Relaxed structures from a DFT study of the aqueous cleavage of the Si-N bond of Si(OH)F2-NHSiH3 (a cluster model of silicon nitride) by HF; 3 further explicit waters

They can include metastable forms and fragments. Learned potentials proposed many of the starting structures.

The reactants' complex (3 F, 12 H, 1 N, 4 O and 2 Si atoms, singlet), relaxed in B3LYP-D4 in a continuum of water:
22
pbc="F F F"
O -0.678 -1.647 -0.314
Si 0.87 -1.581 0.133
F 1.717 -1.738 -1.225
F 1.307 -2.899 0.943
N 1.273 -0.217 1.028
Si 2.639 0.09 2.062
F -0.825 1.916 0.625
O -0.71 2.074 -1.751
O -1.36 -0.325 -2.687
O -2.354 -0.294 1.154
H -1.377 -1.193 0.26
H 0.616 0.567 0.923
H 3.551 -1.071 1.948
H 3.341 1.327 1.639
H 2.22 0.255 3.476
H -0.79 2.001 -0.424
H -1.35 2.718 -2.093
H -0.959 1.188 -2.153
H -0.801 -0.627 -3.42
H -1.127 -0.906 -1.929
H -1.955 0.594 1.024
H -3.248 -0.233 0.782

The products' complex (3 F, 12 H, 1 N, 4 O and 2 Si atoms, singlet), relaxed in B3LYP-D4 in a continuum of water:
22
pbc="F F F"
O 0.581 2.48 -0.837
Si 0.285 1.176 -1.844
F -0.77 2.112 -2.813
F 1.256 0.952 -3.147
N -0.924 -1.505 0.751
Si -0.49 -3.219 0.308
F 1.351 0.233 -0.912
O 1.288 -0.188 1.847
O 0.298 2.384 1.919
O -0.923 0.054 -1.544
H -0.161 -1.041 1.314
H -1.798 -1.43 1.288
H 0.783 -3.118 -0.428
H -1.594 -3.724 -0.528
H -0.356 -3.957 1.578
H 0.952 0.72 2.041
H -1.778 0.267 -1.945
H 1.6 -0.1 0.926
H 0.882 3.054 2.305
H 0.421 2.468 0.943
H 0.122 3.288 -1.111
H -1.027 -0.906 -0.11

An intermediate (3 F, 12 H, 1 N, 4 O and 2 Si atoms, singlet), relaxed in B3LYP-D4 in a continuum of water:
22
pbc="F F F"
O 0.636 1.257 1.562
Si 1.27 1.573 0.021
F 1.364 3.168 -0.367
F 2.85 1.636 0.659
N 1.682 0.349 -1.112
Si 0.651 -0.45 -2.246
F -0.36 1.573 -0.58
O -2.782 0.614 0.133
O -0.478 -2.701 1.128
O -1.283 -0.391 1.958
H 1.31 1.199 2.257
H 2.65 0.033 -1.093
H -0.463 -1.193 -1.599
H 1.491 -1.438 -2.975
H 0.05 0.468 -3.247
H -1.999 1.019 -0.3
H -1.981 -0.076 1.275
H -3.132 -0.024 -0.509
H -0.458 -2.685 0.157
H 0.438 -2.887 1.393
H -0.954 -1.307 1.646
H -0.5 0.264 1.841

An intermediate (3 F, 12 H, 1 N, 4 O and 2 Si atoms, singlet), relaxed in B3LYP-D4 in a continuum of water:
22
pbc="F F F"
O 0.414 -0.148 -0.35
Si -0.174 0.312 -1.81
F 0.725 1.145 -2.886
F -1.762 0.215 -2.164
N -0.574 2.055 -0.976
Si 0.759 2.814 -0.006
F 0.147 -1.133 -2.579
O -0.033 -2.883 2.385
O -1.071 -0.356 2.006
O 1.465 -2.54 0.12
H 0.821 -1.059 -0.267
H -0.892 2.7 -1.71
H 0.652 2.3 1.37
H 2.042 2.463 -0.642
H 0.539 4.276 -0.044
H -0.598 -0.191 1.16
H -0.734 -3.547 2.302
H 0.938 -2.78 0.924
H -2.011 -0.356 1.77
H -0.495 -2.011 2.314
H -1.398 1.933 -0.371
H 1.242 -3.21 -0.544
